Relaxed structures from a DFT study of In on Ga's site next to a vacancy of N in GaN (P63mc)

They can include metastable forms, forms that only their symmetry keeps from distorting, and reference structures, such as a clean host or a free molecule. Many lattices were held, and may come from another functional. Learned potentials proposed many of the starting structures, and made any amorphous part.

A supercell with the defect (77 Ga, 1 In and 77 N atoms, charge +1), relaxed in r2SCAN:
155
Lattice="11.1438 -2.7574 5.1846 -1.592 -8.2721 10.3692 6.3679 -5.5148 -10.3692" pbc="T T T"
N 7.959 -6.401 -8.337
Ga 6.366 -7.347 -7.771
N 6.365 -7.353 -5.816
N 9.554 -7.351 -5.817
N 12.734 -7.354 -5.825
N 4.781 -4.597 -5.824
Ga 6.368 -9.188 -5.184
Ga 9.551 -9.189 -5.186
Ga 4.775 -6.436 -5.178
Ga 7.959 -6.433 -5.183
Ga 11.141 -6.433 -5.18
N 6.367 -9.196 -3.229
N 9.548 -9.197 -3.229
N 12.732 -9.193 -3.232
N 15.915 -9.192 -3.235
N 4.776 -6.437 -3.228
N 7.958 -6.436 -3.231
N 11.142 -6.436 -3.229
N 3.185 -3.69 -3.244
N 6.365 -3.676 -3.223
Ga 4.775 -10.101 -2.598
Ga 7.958 -10.103 -2.598
Ga 11.144 -10.109 -2.592
Ga 14.324 -10.112 -2.591
Ga 6.367 -7.352 -2.594
Ga 9.547 -7.355 -2.597
Ga 12.733 -7.357 -2.596
Ga 15.91 -7.364 -2.585
Ga 4.776 -4.6 -2.588
Ga 7.958 -4.598 -2.593
N 3.261 -1.851 -0.68
N 4.786 -10.125 -0.64
N 7.949 -10.129 -0.64
N 11.142 -10.113 -0.638
N 14.327 -10.11 -0.638
N 3.185 -7.354 -0.639
N 6.367 -7.363 -0.639
N 9.545 -7.362 -0.644
N 12.736 -7.357 -0.645
N 4.777 -4.599 -0.638
N 7.959 -4.602 -0.642
N 11.142 -4.603 -0.638
Ga 4.702 -11.915 0.036
Ga 8.036 -11.916 0.04
Ga 11.162 -11.944 0.006
Ga 14.33 -11.946 -0.001
Ga 6.369 -9.187 0.013
Ga 9.562 -9.187 0.005
Ga 12.738 -9.19 0.002
Ga 4.777 -6.432 0.001
Ga 7.956 -6.437 0
Ga 11.142 -6.446 -0.008
Ga 14.328 -6.442 -0.007
Ga 3.184 -3.666 -0.002
Ga 6.37 -3.683 -0.003
Ga 9.546 -3.681 -0.012
N 11.142 -6.448 1.94
N 6.362 -3.676 1.949
N 9.538 -3.675 1.938
N 9.555 -14.704 1.952
N 14.328 -11.952 1.955
N 4.781 -11.947 1.96
N 7.955 -11.948 1.964
N 11.143 -11.949 1.955
N 3.186 -9.191 1.953
N 6.37 -9.19 1.957
N 9.55 -9.195 1.953
N 12.734 -9.194 1.954
N 1.592 -6.428 1.955
N 4.776 -6.432 1.953
N 7.96 -6.436 1.951
N 3.18 -3.666 1.95
Ga 9.562 -12.876 2.604
Ga 12.735 -12.867 2.595
Ga 4.778 -10.095 2.603
Ga 7.961 -10.095 2.607
Ga 11.145 -10.11 2.597
Ga 14.327 -10.108 2.592
Ga 9.55 -7.354 2.595
Ga 12.736 -7.355 2.591
Ga 3.184 -7.348 2.587
Ga 6.367 -7.346 2.594
Ga 1.59 -4.585 2.587
Ga 4.768 -4.591 2.588
Ga 7.947 -4.598 2.586
Ga 11.109 -4.619 2.571
Ga 3.184 -1.832 2.597
Ga 6.368 -1.842 2.59
Ga 6.367 -12.854 2.652
N 14.327 -15.632 4.542
N 12.737 -12.868 4.548
N 1.598 -10.115 4.545
N 4.78 -10.11 4.547
N 11.147 -10.108 4.549
N 3.187 -7.352 4.543
N 6.367 -7.354 4.545
N 9.553 -7.352 4.547
N 12.737 -7.343 4.543
N 1.59 -4.592 4.545
N 4.766 -4.596 4.543
N 7.932 -4.598 4.539
N 11.068 -4.606 4.504
N 6.37 -12.852 4.582
N 9.552 -12.864 4.551
N 7.964 -10.109 4.552
Ga 12.718 -14.703 5.187
Ga 4.771 -11.944 5.201
Ga 7.966 -11.941 5.203
Ga 11.144 -11.944 5.19
Ga 14.318 -11.939 5.188
Ga 3.19 -9.19 5.178
Ga 6.372 -9.188 5.188
Ga 9.556 -9.187 5.19
Ga 12.736 -9.182 5.184
Ga 1.603 -6.428 5.159
Ga 4.78 -6.433 5.182
Ga 7.958 -6.435 5.182
Ga 11.147 -6.421 5.182
Ga 6.351 -3.679 5.185
Ga 9.514 -3.695 5.184
N 12.738 -14.708 7.136
N 7.962 -11.947 7.15
N 11.146 -11.949 7.143
N 3.197 -9.189 7.125
N 6.373 -9.19 7.138
N 9.556 -9.188 7.143
N 1.597 -6.437 7.145
N 4.777 -6.433 7.138
N 7.96 -6.432 7.136
N 11.145 -6.423 7.136
Ga 0 -7.361 7.623
Ga 9.551 -12.87 7.776
Ga 12.737 -12.869 7.775
Ga 1.626 -10.135 7.758
Ga 4.786 -10.112 7.777
Ga 7.963 -10.107 7.776
Ga 11.146 -10.108 7.773
Ga 3.2 -7.362 7.77
Ga 6.372 -7.353 7.775
Ga 9.554 -7.345 7.77
N 4.804 -10.114 9.728
N 7.967 -10.11 9.731
N 11.147 -10.114 9.741
N 3.186 -7.36 9.728
N 6.371 -7.354 9.73
N 9.553 -7.35 9.73
Ga 11.144 -11.966 10.345
Ga 9.549 -9.186 10.346
In 0 -8.892 10.259
Ga 3.221 -9.21 10.371
Ga 6.379 -9.191 10.372
N 11.144 -11.971 12.329
N 6.37 -9.19 12.325
N 9.548 -9.193 12.331
Ga 7.946 -10.122 12.954
